Relaxed structures from a DFT study of interstitial Cu at the 90° Shockley partial in Si (Fd-3m)

They can include metastable forms and reference structures, such as a clean host or a free molecule. Learned potentials proposed many of the starting structures, and made any amorphous part.

The defect in the dipole's cell (CuSi576, charge +3), relaxed in r2SCAN:
577
Lattice="18.8433 -18.9121 -0.0004 21.0148 18.9121 -0.0003 0 0 15.3992" pbc="T T T"
Si 23.08 -12.993 0.046
Si 18.672 -12.199 0.042
Si 25.255 -12.161 0.036
Si 11.934 -9.828 0.034
Si 14.173 -9.038 0
Si 9.706 -5.786 0.048
Si 30.651 3.511 0.008
Si 30.731 5.893 0.048
Si 26.255 9.064 0
Si 28.492 9.864 0.034
Si 15.171 12.167 0.032
Si 21.758 12.213 0.041
Si 17.348 12.992 0.044
Si 21.006 -16.152 0.107
Si 16.561 -15.343 0.095
Si 16.455 -12.982 0.05
Si 7.476 -6.65 0.054
Si 9.696 -3.372 0.069
Si 31.792 -2.964 0.104
Si 5.072 -2.749 0.112
Si 35.361 2.763 0.106
Si 8.647 2.893 0.13
Si 4.344 3.565 0.105
Si 32.978 6.69 0.052
Si 23.973 12.998 0.05
Si 17.25 15.345 0.104
Si 23.873 15.36 0.097
Si 19.425 16.161 0.105
Si 37.952 -0.391 0.199
Si 2.485 0.402 0.198
Cu 31.616 1.438 0.227
Si 4.74 -0.394 0.264
Si 35.695 0.408 0.267
Si 9.089 0.616 0.534
Si 31.278 -0.762 0.66
Si 11.359 0.625 1.421
Si 29.004 -0.648 1.457
Si 15.742 -0.396 1.684
Si 22.411 -0.383 1.746
Si 18.002 0.394 1.745
Si 24.673 0.408 1.685
Si 26.36 -5.937 1.838
Si 26.407 -3.602 1.798
Si 13.148 -3.472 1.822
Si 19.898 -3.537 1.821
Si 28.621 -2.933 1.787
Si 15.446 -2.742 1.814
Si 22.133 -2.734 1.809
Si 18.284 2.745 1.808
Si 24.964 2.754 1.813
Si 11.775 2.907 1.779
Si 20.518 3.55 1.818
Si 27.261 3.496 1.822
Si 13.989 3.594 1.795
Si 14.053 5.932 1.838
Si 15.296 -9.826 1.931
Si 21.941 -9.845 1.916
Si 28.518 -9.8 1.861
Si 17.527 -9.049 1.917
Si 24.138 -9.043 1.904
Si 30.737 -6.791 1.857
Si 17.558 -6.685 1.873
Si 24.155 -6.699 1.862
Si 13.084 -5.852 1.878
Si 19.789 -5.898 1.863
Si 20.632 5.911 1.863
Si 27.333 5.874 1.877
Si 16.258 6.701 1.858
Si 22.863 6.703 1.871
Si 9.685 6.796 1.856
Si 16.282 9.047 1.902
Si 22.9 9.067 1.916
Si 11.903 9.805 1.86
Si 18.48 9.85 1.915
Si 25.131 9.851 1.929
Si 17.694 -16.14 2.03
Si 19.896 -15.349 2.023
Si 13.103 -12.992 1.991
Si 19.782 -12.991 1.974
Si 15.329 -12.196 1.971
Si 21.982 -12.201 1.964
Si 10.815 -9.017 1.962
Si 10.827 -6.615 1.962
Si 32.92 -5.994 1.966
Si 6.321 -5.885 1.984
Si 32.866 -3.662 2.044
Si 6.247 -3.513 2.024
Si 34.993 -2.765 2.035
Si 8.469 -2.65 2.03
Si 5.438 2.765 2.041
Si 34.225 3.553 2.032
Si 7.569 3.658 2.042
Si 7.505 5.989 1.968
Si 29.587 6.65 1.975
Si 29.608 9.051 1.963
Si 18.446 12.206 1.964
Si 25.109 12.222 1.97
Si 20.644 13.002 1.972
Si 20.537 15.361 2.023
Si 22.737 16.151 2.029
Si 1.413 -0.399 2.117
Si 39.022 0.411 2.118
Si 32.002 2.731 2.12
Si 34.63 -0.418 2.21
Si 5.807 0.419 2.213
Si 8.087 -0.315 2.394
Si 32.354 0.311 2.44
Si 12.372 -0.307 3.414
Si 28.025 0.309 3.441
Si 25.735 -0.399 3.591
Si 14.665 0.404 3.585
Si 29.644 -3.752 3.737
Si 16.549 -3.537 3.745
Si 23.195 -3.529 3.74
Si 18.809 -2.751 3.742
Si 25.416 -2.743 3.717
Si 12.024 -2.648 3.739
Si 19.08 -0.398 3.676
Si 21.334 0.409 3.676
Si 14.996 2.747 3.713
Si 28.375 2.653 3.736
Si 21.607 2.762 3.741
Si 17.217 3.537 3.735
Si 23.866 3.552 3.744
Si 10.772 3.755 3.728
Si 18.635 -9.836 3.848
Si 25.222 -9.826 3.835
Si 27.421 -9.051 3.787
Si 20.85 -9.048 3.836
Si 14.196 -6.663 3.808
Si 20.88 -6.687 3.793
Si 27.421 -6.732 3.768
Si 29.643 -6.057 3.77
Si 16.449 -5.901 3.793
Si 23.094 -5.888 3.782
Si 17.325 5.895 3.78
Si 23.971 5.916 3.792
Si 10.777 6.059 3.771
Si 12.998 6.736 3.766
Si 19.539 6.697 3.791
Si 26.223 6.683 3.808
Si 13.001 9.057 3.788
Si 19.574 9.058 3.836
Si 15.2 9.829 3.832
Si 21.788 9.851 3.846
Si 16.568 -15.343 3.95
Si 16.457 -12.982 3.903
Si 23.08 -12.993 3.896
Si 18.672 -12.199 3.893
Si 25.255 -12.161 3.886
Si 11.928 -9.841 3.886
Si 14.167 -9.044 3.851
Si 7.476 -6.649 3.904
Si 9.707 -5.785 3.899
Si 9.697 -3.371 3.919
Si 30.716 5.811 3.904
Si 32.949 6.673 3.908
Si 26.256 9.064 3.85
Si 28.492 9.866 3.887
Si 15.172 12.163 3.887
Si 21.758 12.214 3.891
Si 17.346 12.999 3.893
Si 23.973 12.998 3.9
Si 23.873 15.36 3.947
Si 21.006 -16.152 3.957
Si 31.769 -2.881 3.967
Si 5.072 -2.749 3.962
Si 37.948 -0.392 4.047
Si 2.484 0.402 4.048
Si 35.372 2.763 3.972
Si 8.647 2.893 3.979
Si 30.69 3.394 3.954
Si 4.344 3.565 3.955
Si 17.244 15.354 3.954
Si 19.423 16.161 3.955
Si 4.74 -0.394 4.114
Si 35.691 0.405 4.113
Si 31.318 -0.607 4.416
Si 9.09 0.616 4.383
Si 29.048 -0.62 5.29
Si 11.359 0.625 5.271
Si 15.741 -0.396 5.534
Si 24.667 0.407 5.539
Si 26.425 -3.588 5.65
Si 28.64 -2.904 5.635
Si 22.408 -0.384 5.597
Si 18.002 0.394 5.595
Si 11.775 2.907 5.629
Si 13.989 3.594 5.644
Si 28.518 -9.8 5.711
Si 30.737 -6.791 5.706
Si 17.556 -6.688 5.723
Si 24.16 -6.694 5.712
Si 13.083 -5.853 5.728
Si 19.787 -5.9 5.713
Si 26.366 -5.926 5.688
Si 13.147 -3.473 5.671
Si 19.896 -3.538 5.671
Si 15.446 -2.742 5.664
Si 22.13 -2.735 5.661
Si 18.284 2.744 5.658
Si 24.967 2.753 5.663
Si 20.519 3.549 5.668
Si 27.265 3.489 5.672
Si 14.053 5.932 5.688
Si 20.633 5.91 5.712
Si 27.336 5.869 5.728
Si 16.259 6.7 5.709
Si 22.864 6.702 5.721
Si 9.685 6.796 5.706
Si 11.904 9.805 5.71
Si 13.091 -13.01 5.836
Si 19.784 -12.99 5.824
Si 15.318 -12.204 5.82
Si 21.984 -12.199 5.815
Si 15.291 -9.833 5.78
Si 21.943 -9.842 5.767
Si 17.523 -9.053 5.767
Si 10.813 -9.02 5.811
Si 24.14 -9.039 5.754
Si 10.827 -6.617 5.811
Si 32.916 -5.981 5.81
Si 6.321 -5.885 5.835
Si 7.506 5.989 5.818
Si 29.591 6.639 5.815
Si 16.283 9.045 5.753
Si 29.609 9.042 5.811
Si 22.901 9.067 5.766
Si 18.479 9.852 5.764
Si 25.131 9.85 5.779
Si 18.444 12.209 5.812
Si 25.11 12.221 5.819
Si 20.644 13.002 5.821
Si 17.698 -16.14 5.882
Si 19.898 -15.348 5.874
Si 32.853 -3.647 5.879
Si 6.248 -3.513 5.873
Si 34.985 -2.757 5.885
Si 8.469 -2.65 5.88
Si 31.958 2.662 5.888
Si 5.438 2.766 5.891
Si 34.18 3.531 5.873
Si 7.57 3.658 5.891
Si 20.536 15.361 5.872
Si 22.736 16.151 5.879
Si 1.412 -0.399 5.966
Si 39.02 0.411 5.965
Si 34.621 -0.409 6.06
Si 5.808 0.419 6.062
Si 8.087 -0.315 6.244
Si 32.342 0.327 6.256
Si 12.372 -0.308 7.264
Si 28.038 0.319 7.277
Si 25.746 -0.395 7.438
Si 14.665 0.403 7.435
Si 19.078 -0.398 7.527
Si 21.332 0.409 7.527
Si 27.421 -9.05 7.637
Si 20.881 -6.687 7.643
Si 27.422 -6.731 7.617
Si 29.643 -6.055 7.618
Si 16.448 -5.901 7.643
Si 23.095 -5.886 7.631
Si 29.647 -3.75 7.583
Si 16.549 -3.537 7.595
Si 23.198 -3.528 7.589
Si 18.808 -2.751 7.592
Si 25.419 -2.739 7.565
Si 12.024 -2.648 7.588
Si 14.996 2.747 7.562
Si 28.394 2.66 7.587
Si 21.606 2.762 7.591
Si 17.217 3.536 7.584
Si 23.865 3.551 7.592
Si 10.772 3.755 7.578
Si 17.325 5.894 7.63
Si 23.971 5.915 7.642
Si 10.777 6.059 7.62
Si 12.998 6.737 7.616
Si 19.539 6.697 7.64
Si 13.001 9.057 7.638
Si 23.081 -12.992 7.746
Si 18.67 -12.2 7.742
Si 25.256 -12.16 7.736
Si 11.928 -9.844 7.734
Si 18.634 -9.837 7.697
Si 25.223 -9.825 7.685
Si 14.166 -9.045 7.7
Si 20.85 -9.048 7.686
Si 14.195 -6.664 7.657
Si 9.706 -5.786 7.748
Si 30.717 5.804 7.748
Si 26.223 6.681 7.656
Si 19.574 9.058 7.684
Si 26.256 9.062 7.699
Si 15.198 9.833 7.68
Si 21.788 9.851 7.695
Si 28.494 9.862 7.734
Si 15.169 12.169 7.73
Si 21.758 12.213 7.74
Si 17.344 13.001 7.741
Si 23.974 12.998 7.749
Si 21.009 -16.151 7.807
Si 16.557 -15.345 7.795
Si 16.453 -12.984 7.75
Si 7.477 -6.652 7.754
Si 9.696 -3.372 7.769
Si 31.773 -2.886 7.816
Si 5.072 -2.749 7.811
Si 35.357 2.761 7.81
Si 8.647 2.893 7.829
Si 30.721 3.389 7.767
Si 4.346 3.566 7.805
Si 32.947 6.67 7.753
Si 17.241 15.356 7.798
Si 23.874 15.36 7.795
Si 19.422 16.162 7.803
Si 37.948 -0.391 7.896
Si 2.487 0.403 7.896
Si 4.742 -0.394 7.963
Si 35.691 0.405 7.96
Si 31.328 -0.61 8.231
Si 9.089 0.616 8.233
Si 29.058 -0.618 9.126
Si 11.359 0.625 9.12
Si 15.741 -0.396 9.384
Si 22.41 -0.384 9.446
Si 18.002 0.394 9.445
Si 24.67 0.408 9.384
Si 26.367 -5.925 9.536
Si 26.427 -3.586 9.497
Si 13.147 -3.473 9.521
Si 19.897 -3.538 9.521
Si 28.642 -2.901 9.479
Si 15.445 -2.742 9.514
Si 22.132 -2.734 9.509
Si 18.283 2.744 9.507
Si 24.967 2.753 9.511
Si 11.775 2.906 9.478
Si 20.517 3.55 9.516
Si 27.265 3.49 9.513
Si 13.989 3.593 9.494
Si 14.053 5.932 9.537
Si 15.291 -9.833 9.629
Si 21.943 -9.842 9.616
Si 28.518 -9.8 9.56
Si 17.523 -9.053 9.616
Si 24.141 -9.038 9.604
Si 30.737 -6.79 9.554
Si 17.556 -6.688 9.572
Si 24.161 -6.693 9.561
Si 13.083 -5.853 9.577
Si 19.788 -5.9 9.562
Si 20.632 5.911 9.562
Si 27.336 5.869 9.577
Si 16.259 6.701 9.557
Si 22.863 6.703 9.57
Si 9.686 6.796 9.556
Si 16.283 9.046 9.6
Si 22.9 9.067 9.616
Si 11.904 9.806 9.559
Si 18.48 9.85 9.612
Si 25.131 9.85 9.628
Si 17.696 -16.139 9.726
Si 19.897 -15.348 9.722
Si 13.09 -13.011 9.681
Si 19.784 -12.99 9.672
Si 15.317 -12.205 9.668
Si 21.984 -12.199 9.664
Si 10.813 -9.021 9.659
Si 10.826 -6.618 9.661
Si 32.917 -5.984 9.66
Si 6.32 -5.884 9.683
Si 32.858 -3.651 9.724
Si 6.247 -3.513 9.723
Si 34.989 -2.76 9.733
Si 8.468 -2.65 9.73
Si 31.958 2.66 9.72
Si 5.439 2.766 9.741
Si 34.18 3.529 9.72
Si 7.57 3.658 9.742
Si 7.506 5.989 9.668
Si 29.593 6.636 9.658
Si 29.61 9.04 9.659
Si 18.446 12.207 9.658
Si 25.109 12.222 9.669
Si 20.645 13.002 9.67
Si 20.538 15.36 9.718
Si 22.738 16.151 9.727
Si 1.417 -0.399 9.814
Si 39.027 0.413 9.809
Si 34.623 -0.413 9.906
Si 5.807 0.419 9.912
Si 8.086 -0.315 10.094
Si 32.343 0.325 10.078
Si 12.372 -0.307 11.114
Si 28.038 0.313 11.118
Si 25.745 -0.396 11.284
Si 14.665 0.404 11.285
Si 29.643 -3.753 11.429
Si 16.549 -3.537 11.445
Si 23.199 -3.528 11.438
Si 18.809 -2.751 11.441
Si 25.42 -2.739 11.413
Si 12.024 -2.648 11.438
Si 19.08 -0.398 11.376
Si 21.334 0.409 11.376
Si 14.996 2.747 11.412
Si 28.379 2.655 11.431
Si 21.604 2.762 11.439
Si 17.217 3.537 11.434
Si 23.861 3.553 11.437
Si 10.773 3.754 11.428
Si 18.636 -9.836 11.546
Si 25.222 -9.826 11.534
Si 27.421 -9.051 11.486
Si 14.167 -9.044 11.549
Si 20.851 -9.047 11.535
Si 14.196 -6.664 11.506
Si 20.881 -6.686 11.492
Si 27.421 -6.731 11.466
Si 29.641 -6.057 11.466
Si 16.449 -5.901 11.492
Si 23.096 -5.886 11.48
Si 17.325 5.896 11.479
Si 23.97 5.916 11.491
Si 10.777 6.059 11.47
Si 12.998 6.736 11.465
Si 19.538 6.697 11.489
Si 26.223 6.684 11.503
Si 13.001 9.056 11.487
Si 19.574 9.059 11.534
Si 26.255 9.064 11.549
Si 15.2 9.829 11.529
Si 21.788 9.851 11.545
Si 16.563 -15.343 11.643
Si 16.456 -12.982 11.598
Si 23.08 -12.992 11.596
Si 18.672 -12.199 11.591
Si 25.255 -12.16 11.585
Si 11.928 -9.842 11.582
Si 7.476 -6.649 11.602
Si 9.706 -5.785 11.597
Si 9.696 -3.371 11.618
Si 30.702 3.387 11.588
Si 30.718 5.805 11.594
Si 32.949 6.672 11.598
Si 28.492 9.866 11.579
Si 15.172 12.164 11.576
Si 21.757 12.213 11.59
Si 17.349 12.994 11.589
Si 23.973 12.998 11.599
Si 17.252 15.347 11.64
Si 23.873 15.36 11.645
Si 21.006 -16.152 11.656
Si 31.77 -2.891 11.656
Si 5.072 -2.749 11.661
Si 37.962 -0.392 11.739
Si 2.484 0.402 11.747
Si 35.366 2.763 11.653
Si 8.647 2.893 11.679
Si 4.344 3.566 11.655
Si 19.429 16.16 11.651
Si 4.74 -0.394 11.814
Si 35.711 0.409 11.792
Si 31.298 -0.614 12.039
Si 9.089 0.616 12.083
Si 29.051 -0.615 12.978
Si 11.358 0.625 12.97
Si 15.741 -0.396 13.233
Si 24.673 0.407 13.234
Si 26.428 -3.586 13.347
Si 28.644 -2.9 13.328
Si 22.412 -0.384 13.296
Si 18.002 0.394 13.294
Si 11.775 2.906 13.328
Si 13.989 3.594 13.344
Si 28.518 -9.8 13.409
Si 30.736 -6.791 13.402
Si 17.557 -6.686 13.422
Si 24.161 -6.692 13.411
Si 13.084 -5.852 13.427
Si 19.789 -5.899 13.412
Si 26.367 -5.925 13.386
Si 13.148 -3.472 13.371
Si 19.897 -3.537 13.37
Si 15.446 -2.742 13.364
Si 22.131 -2.734 13.358
Si 18.284 2.745 13.357
Si 24.956 2.753 13.358
Si 27.248 3.494 13.352
Si 20.518 3.55 13.367
Si 14.053 5.932 13.387
Si 20.632 5.911 13.412
Si 27.332 5.873 13.427
Si 16.259 6.701 13.408
Si 22.863 6.703 13.42
Si 9.686 6.796 13.405
Si 11.904 9.805 13.409
Si 13.099 -12.999 13.526
Si 19.783 -12.99 13.522
Si 15.325 -12.199 13.517
Si 21.983 -12.199 13.514
Si 15.294 -9.828 13.478
Si 21.943 -9.842 13.466
Si 17.525 -9.05 13.466
Si 10.815 -9.018 13.507
Si 24.141 -9.038 13.454
Si 10.827 -6.615 13.51
Si 32.92 -5.991 13.506
Si 6.321 -5.885 13.533
Si 31.979 2.692 13.521
Si 7.506 5.989 13.517
Si 29.588 6.65 13.495
Si 16.283 9.046 13.451
Si 22.9 9.067 13.466
Si 29.608 9.052 13.506
Si 18.48 9.85 13.463
Si 25.13 9.851 13.478
Si 18.446 12.207 13.51
Si 25.109 12.222 13.519
Si 20.644 13.002 13.521
Si 17.695 -16.14 13.577
Si 19.896 -15.348 13.573
Si 32.873 -3.658 13.552
Si 6.247 -3.513 13.573
Si 35.009 -2.78 13.58
Si 8.468 -2.65 13.58
Si 5.438 2.766 13.59
Si 34.2 3.543 13.565
Si 7.569 3.658 13.591
Si 20.537 15.361 13.571
Si 22.737 16.151 13.579
Si 1.413 -0.399 13.667
Si 34.689 -0.433 13.746
Si 39.021 0.412 13.664
Si 32.422 0.266 13.828
Si 5.807 0.419 13.762
Si 8.086 -0.315 13.944
Si 12.372 -0.307 14.964
Si 28.051 0.318 14.977
Si 25.751 -0.393 15.136
Si 14.665 0.404 15.134
Si 19.08 -0.397 15.226
Si 21.334 0.41 15.225
Si 27.42 -9.053 15.336
Si 20.881 -6.686 15.342
Si 27.419 -6.734 15.316
Si 29.641 -6.063 15.317
Si 16.451 -5.898 15.342
Si 23.095 -5.886 15.33
Si 29.634 -3.758 15.28
Si 16.55 -3.535 15.295
Si 23.198 -3.527 15.287
Si 18.81 -2.75 15.291
Si 25.42 -2.738 15.262
Si 12.024 -2.648 15.288
Si 14.996 2.747 15.262
Si 28.357 2.673 15.274
Si 21.605 2.762 15.29
Si 17.217 3.537 15.285
Si 23.863 3.553 15.291
Si 10.772 3.755 15.278
Si 17.325 5.895 15.33
Si 23.969 5.916 15.341
Si 10.777 6.059 15.32
Si 12.998 6.737 15.315
Si 19.539 6.697 15.34
Si 13 9.057 15.337
Si 18.635 -9.836 15.396
Si 25.222 -9.827 15.384
Si 20.851 -9.048 15.385
Si 14.198 -6.659 15.357
Si 26.221 6.684 15.355
Si 19.574 9.058 15.385
Si 15.199 9.831 15.38
Si 21.788 9.851 15.395
